Relaxed structures from a DFT study of these cases:
- (cyclopentadienyl)tris(dimethylamido)hafnium adsorbed on a full inhibitor layer of pivalic acid (bound by tBuCOOH + OH* → C5H9O2* + H2O; 3.3 per nm²) on amorphous HfO2 with 6.7 OH per nm²
- the reaction O-H* + HfCp(NMe2)3 → O-Hf(C5H5)(NMe2)2* + HNMe2 (HfCp(NMe2)3 = (cyclopentadienyl)tris(dimethylamido)hafnium) at a full inhibitor layer of pivalic acid (bound by tBuCOOH + OH* → C5H9O2* + H2O; 3.3 per nm²) on amorphous HfO2 with 6.7 OH per nm²
- the reaction [C5H9O2]* + HfCp(NMe2)3 → NMe2* + [C5H9O2]Hf(C5H5)(NMe2)2* (HfCp(NMe2)3 = (cyclopentadienyl)tris(dimethylamido)hafnium) at a full inhibitor layer of pivalic acid (bound by tBuCOOH + OH* → C5H9O2* + H2O; 3.3 per nm²) on amorphous HfO2 with 6.7 OH per nm²
- (cyclopentadienyl)tris(dimethylamido)hafnium adsorbed on a full inhibitor layer of pivalic acid (bound by tBuCOOH + OH* → C5H9O2* + H2O; 3.3 per nm²), less one molecule per cell, on amorphous HfO2 with 6.7 OH per nm²
- the reaction [C5H9O2]* + HfCp(NMe2)3 → NMe2* + [C5H9O2]Hf(C5H5)(NMe2)2* (HfCp(NMe2)3 = (cyclopentadienyl)tris(dimethylamido)hafnium) at a full inhibitor layer of pivalic acid (bound by tBuCOOH + OH* → C5H9O2* + H2O; 3.3 per nm²), less one molecule per cell, on amorphous HfO2 with 6.7 OH per nm²
- the reaction O-H* + HfCp(NMe2)3 → O-Hf(C5H5)(NMe2)2* + HNMe2 (HfCp(NMe2)3 = (cyclopentadienyl)tris(dimethylamido)hafnium) at a full inhibitor layer of pivalic acid (bound by tBuCOOH + OH* → C5H9O2* + H2O; 3.3 per nm²), less one molecule per cell, on amorphous HfO2 with 6.7 OH per nm²

They can include metastable forms and reference structures, such as a clean host or a free molecule. Learned potentials proposed many of the starting structures, and made any amorphous part.

A slab (C31H69Hf29N3O67), relaxed in r2SCAN+rVV10 with the first 49 atoms held:
199
Lattice="11.0452 0 0 -0.3012 10.8186 0 0 0 35" pbc="T T F"
H 3.936 6.808 6
O 4.147 7.473 6.655
H 0.503 1.544 7.021
H 2.618 3.776 7.005
O 1.034 0.885 7.479
O 1.971 3.436 7.627
H 6.892 8.544 7.691
O 1.544 9.102 7.87
O 9.528 8.735 8.066
Hf 3.057 7.979 8.209
H 4.377 10.627 8.22
O 2.018 6.307 8.3
O 4.565 9.685 8.311
O 6.901 8.257 8.61
Hf -0.088 9.996 8.559
O 10.165 4.413 8.75
Hf 2.333 1.742 8.914
O 4.261 1.958 8.916
Hf 1.026 4.792 8.981
H 6.879 6.044 8.958
O 9.872 0.572 9.287
O 6.962 5.309 9.578
O 7.571 2.533 9.751
Hf 8.725 8.243 9.782
O 1.72 0.124 9.932
Hf 5.617 9.168 10.042
O 1.548 3.061 10.13
Hf 8.717 4.309 10.109
O 3.958 7.954 10.117
Hf 5.618 2.347 10.356
O 9.403 6.454 10.389
O 10.53 9.066 10.431
O 5.564 0.263 10.567
Hf 8.797 1.012 10.78
O 7.66 9.826 10.836
O 0.983 5.385 10.872
O 5.046 4.194 10.951
O 6.887 7.56 10.973
O 9.74 2.813 11.216
Hf 6.206 5.764 11.69
O 1.466 8.172 11.661
Hf 0.733 10.249 11.7
Hf -0.152 6.857 11.828
Hf 0.517 3.438 11.92
O 7.726 4.499 11.956
O 4.279 2.079 12.061
O 6.846 1.814 12.203
Hf 3.387 7.977 12.179
O 5.192 9.052 12.168
O 10.023 0.186 12.232
O 1.051 1.501 12.38
O 4.182 6.152 12.366
O 10.266 5.024 12.57
O 2.832 10.183 12.615
Hf 5.15 0.309 12.683
Hf 4.031 3.971 12.779
O 9.381 8.119 12.777
Hf 7.345 8.695 12.787
O 2.041 4.124 13.153
O 6.78 6.867 13.478
Hf 7.428 3.195 13.572
O 5.782 4.347 13.581
O 6.638 10.452 13.589
O 0.465 9.908 13.721
O 0.387 6.831 13.865
Hf 10.798 1.059 13.987
O 8.853 1.738 14.227
O -0.046 3.135 14.192
O 2.975 8.094 14.268
Hf 10.231 5.122 14.549
O 3.81 2.848 14.575
O 4.391 0.235 14.698
Hf 10.107 8.597 14.717
Hf 2.255 10.062 14.733
O 8.268 4.734 14.755
O 7.894 8.71 14.919
O 6.558 1.958 15.079
Hf 1.876 3.357 15.065
H 4.995 6.446 15.121
Hf 7.927 0.244 15.218
O 1.592 1.21 15.161
O 3.213 5.276 15.28
O 9.609 10.517 15.313
Hf 7.496 6.635 15.409
Hf 1.811 6.826 15.377
O 9.539 6.808 15.553
O 0.755 4.995 15.813
O 0.827 8.559 15.832
Hf 4.789 1.832 15.91
O 5.474 6.379 15.967
O 6.346 0.104 16.92
O 2.778 9.881 16.868
O 2.904 3.361 16.956
O 5.494 3.591 17.034
H 6.428 3.856 17.015
Hf 4.107 5.17 17.065
O 7.697 5.366 17.275
O 2.742 6.8 17.282
O 8.353 0.847 17.355
O 7.724 7.534 17.507
O 3.761 1.027 17.633
H 0.143 10.561 17.601
C 2.78 10.781 17.743
C 7.235 0.465 17.785
H 2.71 2.925 17.791
H 2.824 7.598 17.811
C 8.016 6.392 17.964
H 10.347 5.031 18.089
H 10.664 6.767 18.079
H 0.792 1.367 18.211
C 0.784 0.305 18.472
H 1.284 8.589 18.581
C 10.303 5.938 18.692
O 5.019 6.21 18.881
H 4.852 10.02 19.033
C 1.867 10.642 18.953
O 3.512 4.654 19.148
H 5.244 1.789 19.205
C 8.874 6.205 19.202
H 0.061 0.159 19.278
C 6.949 0.403 19.272
H 6.313 9.069 19.257
H 8.464 4.089 19.38
C 1.754 9.177 19.37
H 6.808 2.572 19.469
H -0.072 5.819 19.548
H 9.322 8.295 19.506
H 2.738 8.759 19.611
C 5.801 9.982 19.566
C 6.211 1.686 19.692
C 4.269 5.544 19.657
H 8.553 10.287 19.733
H 8.864 1.235 19.846
H 2.684 1.74 19.859
C 8.271 0.339 20.032
C 8.387 4.989 19.99
C 2.652 0.679 20.119
C 8.882 7.463 20.058
H 7.345 5.109 20.293
H 1.134 9.096 20.267
H 3.655 0.386 20.435
H 7.877 7.756 20.366
H 5.603 9.933 20.641
H 6.049 1.649 20.774
H 9.001 4.851 20.884
H 1.984 0.556 20.974
H 10.772 1.605 21.028
H 2.403 6.987 21.049
H 9.482 7.286 20.953
H 8.068 0.267 21.103
H 4.791 7.862 21.069
H 2.097 5.255 21.229
C 4.215 5.777 21.156
H 6.146 6.764 21.318
H 4.071 3.634 21.504
C 2.754 6.071 21.528
H 5.718 4.263 21.63
C 5.101 6.944 21.569
H 1.877 2.969 21.833
C 4.669 4.481 21.842
H 10.383 10.194 21.806
C 10.837 2.206 21.922
C 0.926 2.939 22.341
H 10.556 8.593 22.535
H 8.967 9.369 22.477
H 3.091 9.832 22.486
H 2.677 6.206 22.61
H 5.026 7.098 22.648
C 10.04 9.561 22.631
H 4.102 1.381 22.65
H 8.809 1.998 22.821
C 9.802 2.421 22.863
H 4.555 4.582 22.925
C 0.596 3.609 23.539
H 1.766 9.264 23.524
C 2.617 9.945 23.475
C 3.628 1.392 23.645
N 2.496 0.492 23.716
H 3.331 2.421 23.861
C 10.301 3.285 23.865
N 10.31 10.171 23.914
Hf 0.585 1.104 24.096
H 1.251 4.244 24.119
H 3.358 9.62 24.222
H 4.404 1.113 24.375
H 9.757 3.644 24.726
H 8.715 9.197 24.907
H 10.26 8.338 24.964
C 9.804 9.339 24.987
H 10.024 9.787 25.956
N 0.638 1.334 26.118
H 9.614 1.712 26.231
H 2.676 0.949 26.413
C 10.507 1.73 26.863
C 1.8 1.265 26.98
H 10.6 2.742 27.287
H 2.021 2.239 27.446
H 10.321 1.043 27.702
H 1.646 0.547 27.799

A slab (C31H69Hf29N3O67), relaxed in r2SCAN+rVV10 with the first 49 atoms held:
199
Lattice="11.0452 0 0 -0.3012 10.8186 0 0 0 35" pbc="T T F"
H 3.936 6.808 6
O 4.147 7.473 6.655
H 0.503 1.544 7.021
H 2.618 3.776 7.005
O 1.034 0.885 7.479
O 1.971 3.436 7.627
H 6.892 8.544 7.691
O 1.544 9.102 7.87
O 9.528 8.735 8.066
Hf 3.057 7.979 8.209
H 4.377 10.627 8.22
O 2.018 6.307 8.3
O 4.565 9.685 8.311
O 6.901 8.257 8.61
Hf -0.088 9.996 8.559
O 10.165 4.413 8.75
Hf 2.333 1.742 8.914
O 4.261 1.958 8.916
Hf 1.026 4.792 8.981
H 6.879 6.044 8.958
O 9.872 0.572 9.287
O 6.962 5.309 9.578
O 7.571 2.533 9.751
Hf 8.725 8.243 9.782
O 1.72 0.124 9.932
Hf 5.617 9.168 10.042
O 1.548 3.061 10.13
Hf 8.717 4.309 10.109
O 3.958 7.954 10.117
Hf 5.618 2.347 10.356
O 9.403 6.454 10.389
O 10.53 9.066 10.431
O 5.564 0.263 10.567
Hf 8.797 1.012 10.78
O 7.66 9.826 10.836
O 0.983 5.385 10.872
O 5.046 4.194 10.951
O 6.887 7.56 10.973
O 9.74 2.813 11.216
Hf 6.206 5.764 11.69
O 1.466 8.172 11.661
Hf 0.733 10.249 11.7
Hf -0.152 6.857 11.828
Hf 0.517 3.438 11.92
O 7.726 4.499 11.956
O 4.279 2.079 12.061
O 6.846 1.814 12.203
Hf 3.387 7.977 12.179
O 5.192 9.052 12.168
O 10.021 0.186 12.232
O 1.05 1.5 12.379
O 4.183 6.153 12.365
O 10.266 5.025 12.569
O 2.831 10.183 12.615
Hf 5.148 0.309 12.685
Hf 4.032 3.972 12.779
O 9.381 8.119 12.779
Hf 7.345 8.696 12.787
O 2.041 4.124 13.151
O 6.779 6.868 13.477
Hf 7.426 3.195 13.572
O 5.783 4.349 13.582
O 6.638 10.452 13.591
O 0.463 9.907 13.722
O 0.389 6.829 13.865
Hf 10.795 1.058 13.986
O 8.851 1.74 14.23
O -0.047 3.135 14.188
O 2.975 8.094 14.27
Hf 10.232 5.122 14.549
O 3.812 2.846 14.571
O 4.39 0.235 14.699
Hf 10.107 8.598 14.719
Hf 2.254 10.062 14.736
O 8.27 4.735 14.752
O 7.895 8.709 14.921
O 6.554 1.957 15.079
Hf 1.876 3.353 15.06
H 4.993 6.474 15.126
Hf 7.924 0.247 15.221
O 1.591 1.212 15.156
O 3.216 5.279 15.273
O 9.607 10.517 15.314
Hf 7.498 6.635 15.406
Hf 1.811 6.825 15.378
O 9.54 6.807 15.556
O 0.757 4.991 15.814
O 0.827 8.557 15.833
Hf 4.784 1.832 15.914
O 5.475 6.392 15.969
O 6.346 0.105 16.923
O 2.919 3.349 16.939
O 2.765 9.907 16.868
O 5.5 3.591 17.027
H 6.435 3.853 17.01
Hf 4.113 5.167 17.053
O 7.689 5.359 17.267
O 2.741 6.792 17.285
O 8.352 0.847 17.359
O 7.721 7.525 17.512
H 0.095 10.796 17.58
O 3.765 1.036 17.653
C 2.764 10.802 17.748
C 7.236 0.46 17.79
H 2.726 2.924 17.781
H 2.793 7.577 17.837
C 7.999 6.38 17.967
H 10.369 5.083 18.112
H 10.619 6.829 18.143
H 0.91 1.547 18.219
H 1.15 8.691 18.403
C 0.792 0.487 18.461
C 10.278 5.975 18.732
O 5.028 6.174 18.901
C 1.819 10.679 18.936
H 4.868 9.979 19.036
O 3.511 4.62 19.116
H 5.223 1.733 19.224
C 8.831 6.18 19.219
H 6.344 9.042 19.216
H 0.062 0.408 19.268
C 6.954 0.38 19.277
H 8.486 4.045 19.325
C 1.572 9.21 19.265
H 6.772 2.543 19.501
H -0.107 5.867 19.598
H 9.213 8.269 19.604
H 2.501 8.72 19.579
C 5.826 9.941 19.554
C 6.191 1.644 19.712
C 4.269 5.492 19.652
H 8.581 10.3 19.73
H 8.855 1.242 19.868
C 8.277 0.333 20.038
H 2.771 1.672 19.966
C 8.362 4.926 19.956
C 8.778 7.41 20.115
H 0.866 9.138 20.095
C 2.643 0.604 20.162
H 7.308 5.002 20.231
H 7.756 7.667 20.398
H 3.605 0.205 20.486
H 5.644 9.863 20.63
H 6.027 1.589 20.792
H 8.953 4.787 20.866
H 1.937 0.49 20.989
H 2.415 6.953 21.009
H 9.353 7.22 21.025
H 8.072 0.247 21.108
H 2.059 5.225 21.107
H 4.827 7.757 21.129
H 0.244 2.393 21.209
C 4.185 5.687 21.154
H 3.962 3.544 21.447
H 6.134 6.61 21.42
C 2.718 6.012 21.473
H 5.625 4.119 21.636
C 5.084 6.821 21.626
H 10.535 0.906 21.804
C 4.577 4.363 21.824
H 0.345 8.115 21.959
C 10.823 1.919 22.087
H 9.906 2.488 22.31
H 9.267 9.311 22.268
H 2.591 6.109 22.554
H 4.623 0.273 22.712
H 1.659 3.678 22.679
H 4.967 6.957 22.704
H 3.464 1.604 22.837
H 4.432 4.441 22.904
C 0.633 8.38 22.986
H 1.715 8.522 23.001
N 0.686 1.893 23.214
C 9.569 9.459 23.314
C 4.018 0.865 23.416
N -0.038 9.581 23.431
C 1.151 3.224 23.539
H 0.387 7.51 23.617
H 9.067 10.364 23.669
H 0.329 3.898 23.829
H 9.173 8.607 23.892
H 4.724 1.396 24.076
N 3.112 0.02 24.167
H 4.116 9.18 24.21
Hf 1.108 0.318 24.431
H 1.874 3.202 24.36
C 3.544 9.825 24.895
H 2.868 9.176 25.46
H 4.264 10.261 25.606
H 9.69 1.749 25.892
C 10.537 1.167 26.222
H 9.469 9.897 26.175
C 10.279 10.583 26.37
C 0.767 1.68 26.567
H 1.052 2.721 26.563
C 0.532 10.226 26.808
C 1.593 0.592 26.933
H 0.874 9.222 27.012
H 2.626 0.655 27.24

A slab (C31H69Hf29N3O67), relaxed in r2SCAN+rVV10 with the first 49 atoms held:
199
Lattice="11.0452 0 0 -0.3012 10.8186 0 0 0 35" pbc="T T F"
H 3.936 6.808 6
O 4.147 7.473 6.655
H 0.503 1.544 7.021
H 2.618 3.776 7.005
O 1.034 0.885 7.479
O 1.971 3.436 7.627
H 6.892 8.544 7.691
O 1.544 9.102 7.869
O 9.528 8.735 8.066
Hf 3.057 7.979 8.209
H 4.377 10.627 8.22
O 2.018 6.307 8.3
O 4.565 9.685 8.311
O 6.901 8.257 8.61
Hf -0.088 9.996 8.559
O 10.165 4.413 8.75
Hf 2.333 1.742 8.914
O 4.261 1.958 8.916
Hf 1.026 4.792 8.981
H 6.879 6.044 8.958
O 9.872 0.572 9.287
O 6.962 5.309 9.578
O 7.571 2.533 9.751
Hf 8.725 8.243 9.782
O 1.72 0.124 9.932
Hf 5.617 9.168 10.042
O 1.548 3.061 10.13
Hf 8.717 4.309 10.109
O 3.958 7.954 10.117
Hf 5.618 2.347 10.356
O 9.403 6.454 10.389
O 10.53 9.066 10.431
O 5.564 0.263 10.567
Hf 8.797 1.012 10.78
O 7.66 9.826 10.836
O 0.983 5.385 10.872
O 5.046 4.194 10.951
O 6.887 7.56 10.973
O 9.74 2.813 11.216
Hf 6.206 5.764 11.69
O 1.466 8.172 11.661
Hf 0.733 10.249 11.7
Hf -0.152 6.857 11.828
Hf 0.517 3.438 11.92
O 7.726 4.499 11.956
O 4.279 2.079 12.061
O 6.846 1.814 12.203
Hf 3.387 7.977 12.179
O 5.192 9.052 12.168
O 10.021 0.186 12.232
O 1.05 1.501 12.379
O 4.183 6.152 12.366
O 10.265 5.025 12.567
O 2.831 10.182 12.611
Hf 5.15 0.308 12.681
Hf 4.032 3.971 12.78
O 9.381 8.119 12.779
Hf 7.345 8.693 12.788
O 2.042 4.123 13.153
O 6.78 6.867 13.479
Hf 7.429 3.195 13.573
O 5.783 4.345 13.583
O 6.639 10.451 13.588
O 0.464 9.908 13.722
O 0.389 6.832 13.864
Hf 10.797 1.06 13.986
O 8.852 1.738 14.23
O -0.048 3.136 14.188
O 2.975 8.096 14.269
Hf 10.231 5.123 14.546
O 3.812 2.849 14.582
O 4.389 0.237 14.69
Hf 10.108 8.597 14.719
Hf 2.256 10.061 14.73
O 8.268 4.735 14.753
O 7.894 8.71 14.923
O 6.561 1.959 15.087
Hf 1.874 3.356 15.066
H 4.996 6.44 15.128
Hf 7.926 0.241 15.218
O 1.589 1.215 15.158
O 3.217 5.28 15.281
O 9.609 10.517 15.313
Hf 7.496 6.634 15.412
Hf 1.811 6.824 15.378
O 9.539 6.808 15.552
O 0.754 4.996 15.808
O 0.827 8.557 15.834
Hf 4.79 1.825 15.911
O 5.476 6.374 15.973
O 6.309 0.079 16.896
O 2.771 9.919 16.856
O 2.882 3.377 16.962
O 5.485 3.578 17.047
H 6.419 3.843 17.03
Hf 4.105 5.165 17.07
O 7.694 5.358 17.268
O 2.736 6.787 17.288
O 8.322 0.777 17.371
O 7.741 7.522 17.52
H 0.138 10.632 17.533
O 3.746 1.054 17.652
C 2.761 10.809 17.742
C 7.194 0.399 17.779
H 2.701 2.927 17.792
H 2.78 7.557 17.861
C 8.023 6.374 17.967
H 10.319 4.949 18.094
H 10.682 6.676 18.09
H 0.761 1.404 18.244
C 0.754 0.328 18.442
H 1.257 8.618 18.464
C 10.296 5.856 18.699
O 5.026 6.196 18.889
C 1.827 10.647 18.934
H 4.768 9.97 18.962
H 0.011 0.129 19.218
H 5.247 1.748 19.229
O 3.519 4.641 19.159
C 8.873 6.157 19.204
H 6.196 8.97 19.193
C 6.896 0.292 19.26
C 1.705 9.167 19.292
H 8.43 4.044 19.366
H 6.84 2.456 19.541
H 9.395 8.223 19.547
H 2.684 8.742 19.543
C 5.706 9.893 19.51
H -0.086 5.717 19.558
C 6.204 1.587 19.722
C 4.286 5.521 19.667
H 8.475 10.106 19.67
H 8.823 1.043 19.878
H 2.682 1.709 19.885
C 8.213 0.152 20.017
C 8.351 4.946 19.975
C 2.583 0.651 20.138
C 8.914 7.402 20.08
H 1.063 9.047 20.166
H 7.303 5.077 20.253
H 7.915 7.731 20.374
H 3.547 0.306 20.518
H 5.487 9.83 20.579
H 6.025 1.514 20.799
H 1.849 0.556 20.943
H 10.642 1.514 20.918
H 8.94 4.801 20.882
H 9.492 7.19 20.984
H 8.007 0.026 21.083
H 2.484 7.005 21.125
H 4.875 7.804 21.101
H 2.122 5.28 21.221
C 4.255 5.733 21.171
H 6.208 6.678 21.34
H 4.056 3.59 21.525
H 5.725 4.173 21.593
C 2.805 6.056 21.56
C 5.167 6.877 21.593
H 10.65 9.487 21.636
C 10.568 2.27 21.683
H 1.589 3.089 21.738
C 4.69 4.421 21.84
C 0.577 3.109 22.117
H 8.444 2.132 22.342
C 9.415 2.595 22.437
H 2.038 9.585 22.443
H 2.733 6.146 22.647
H 5.096 7.022 22.674
C 10.425 9.645 22.702
H 9.421 10.079 22.762
H 4.617 4.53 22.924
C 0.073 3.959 23.128
H 10.378 8.649 23.173
C 9.759 3.641 23.327
C 1.647 9.855 23.436
N 0.353 10.495 23.359
H 0.633 4.705 23.671
H 2.688 3.384 23.888
H 2.371 10.516 23.914
Hf 0.034 1.516 23.99
H 9.096 4.127 24.027
H 1.594 8.921 24.019
H 3.724 2.388 24.914
C 2.763 2.923 24.872
H 8.14 2.473 25.048
N 1.657 2.026 25.115
N 9.54 0.91 25.217
H 7.428 0.869 25.283
C 8.273 1.521 25.557
H 2.813 3.726 25.625
H 8.497 9.793 25.643
H 10.262 9.93 25.637
C 9.341 10.45 25.904
C 1.806 1.387 26.412
H 2.737 0.8 26.463
H 0.974 0.711 26.619
H 8.19 1.706 26.638
H 9.321 10.576 26.998
H 1.84 2.127 27.225

A slab (C20H46Hf28O67), relaxed in r2SCAN+rVV10 with the first 49 atoms held:
161
Lattice="11.0452 0 0 -0.3012 10.8186 0 0 0 30" pbc="T T F"
H 3.936 6.808 6
O 4.147 7.473 6.655
H 0.503 1.544 7.021
H 2.618 3.776 7.005
O 1.034 0.885 7.479
O 1.971 3.436 7.627
H 6.892 8.544 7.691
O 1.544 9.102 7.87
O 9.528 8.735 8.066
Hf 3.057 7.979 8.209
H 4.377 10.627 8.22
O 2.018 6.307 8.3
O 4.565 9.685 8.312
O 6.901 8.257 8.61
Hf -0.088 9.996 8.559
O 10.165 4.413 8.75
Hf 2.333 1.742 8.914
O 4.261 1.958 8.916
Hf 1.026 4.792 8.981
H 6.879 6.044 8.958
O 9.872 0.572 9.287
O 6.962 5.309 9.578
O 7.571 2.533 9.751
Hf 8.725 8.243 9.782
O 1.72 0.124 9.932
Hf 5.617 9.168 10.042
O 1.548 3.061 10.13
Hf 8.717 4.309 10.109
O 3.958 7.954 10.117
Hf 5.618 2.347 10.356
O 9.403 6.454 10.389
O 10.53 9.066 10.431
O 5.564 0.263 10.567
Hf 8.797 1.012 10.78
O 7.66 9.826 10.836
O 0.983 5.385 10.872
O 5.046 4.194 10.951
O 6.887 7.56 10.973
O 9.74 2.813 11.216
Hf 6.206 5.764 11.69
O 1.466 8.172 11.661
Hf 0.733 10.249 11.7
Hf -0.152 6.857 11.828
Hf 0.517 3.438 11.92
O 7.726 4.499 11.956
O 4.279 2.079 12.061
O 6.846 1.814 12.203
Hf 3.387 7.977 12.179
O 5.192 9.052 12.168
O 10.024 0.186 12.231
O 1.051 1.501 12.38
O 4.182 6.153 12.364
O 10.265 5.025 12.571
O 2.832 10.183 12.618
Hf 5.148 0.309 12.686
Hf 4.032 3.972 12.778
O 9.383 8.12 12.776
Hf 7.344 8.696 12.786
O 2.042 4.124 13.151
O 6.78 6.869 13.477
Hf 7.426 3.195 13.573
O 5.783 4.35 13.58
O 6.638 10.453 13.589
O 0.466 9.908 13.722
O 0.389 6.829 13.865
Hf 10.797 1.058 13.986
O 8.852 1.739 14.227
O -0.046 3.135 14.188
O 2.975 8.093 14.27
O 3.812 2.844 14.569
Hf 10.231 5.121 14.55
O 4.39 0.232 14.704
Hf 10.108 8.598 14.715
Hf 2.254 10.06 14.739
O 8.268 4.734 14.759
O 7.896 8.711 14.915
O 6.551 1.956 15.073
Hf 1.877 3.354 15.058
H 4.997 6.451 15.121
Hf 7.926 0.245 15.219
O 1.592 1.21 15.158
O 3.212 5.274 15.275
O 9.608 10.517 15.313
Hf 7.497 6.638 15.406
Hf 1.811 6.825 15.378
O 9.54 6.809 15.552
O 0.757 4.991 15.815
O 0.829 8.559 15.831
Hf 4.785 1.833 15.913
O 5.476 6.378 15.966
O 6.369 0.106 16.926
O 2.927 3.334 16.936
O 2.768 9.892 16.88
O 5.505 3.592 17.026
H 6.439 3.856 17.006
Hf 4.111 5.162 17.055
O 8.366 0.881 17.347
O 7.703 5.386 17.285
O 2.749 6.798 17.28
O 7.713 7.556 17.494
H 0.13 10.639 17.609
O 3.786 1.021 17.651
C 7.258 0.481 17.787
H 2.721 2.923 17.781
H 2.829 7.595 17.812
C 2.786 10.788 17.759
C 8.012 6.421 17.964
H 10.37 5.116 18.093
H 10.643 6.859 18.084
H 0.868 1.439 18.169
C 0.801 0.389 18.464
H 1.242 8.636 18.539
C 10.302 6.021 18.697
O 5.011 6.167 18.898
C 1.857 10.668 18.961
O 3.488 4.62 19.117
H 4.88 10.035 19.062
H 5.264 1.78 19.223
C 8.868 6.256 19.206
H 6.346 9.079 19.223
H 0.076 0.314 19.276
C 6.983 0.413 19.276
H 8.501 4.13 19.385
C 1.687 9.203 19.358
H 6.821 2.581 19.475
H 9.234 8.36 19.489
H -0.068 5.921 19.552
H 2.648 8.756 19.638
C 5.844 9.985 19.567
C 6.236 1.688 19.702
C 4.247 5.492 19.652
H 8.608 10.325 19.709
H 8.893 1.265 19.857
H 2.766 1.732 19.882
C 8.312 0.359 20.028
C 8.399 5.031 19.99
C 2.644 0.68 20.146
C 8.843 7.517 20.059
H 1.023 9.129 20.222
H 7.351 5.13 20.28
H 7.833 7.769 20.385
H 3.601 0.317 20.526
H 5.675 9.91 20.645
H 6.083 1.649 20.785
H 9.002 4.914 20.894
H 9.469 7.376 20.943
H 1.91 0.617 20.953
H 2.293 6.788 21.04
H 8.116 0.265 21.099
H 4.662 7.805 21.097
H 2.104 5.041 21.234
C 4.178 5.693 21.154
H 6.062 6.762 21.326
H 4.11 3.543 21.489
C 2.704 5.901 21.529
H 5.741 4.226 21.579
C 5.011 6.893 21.584
C 4.691 4.406 21.818
H 2.621 6.038 22.609
H 4.935 7.026 22.665
H 4.599 4.497 22.902
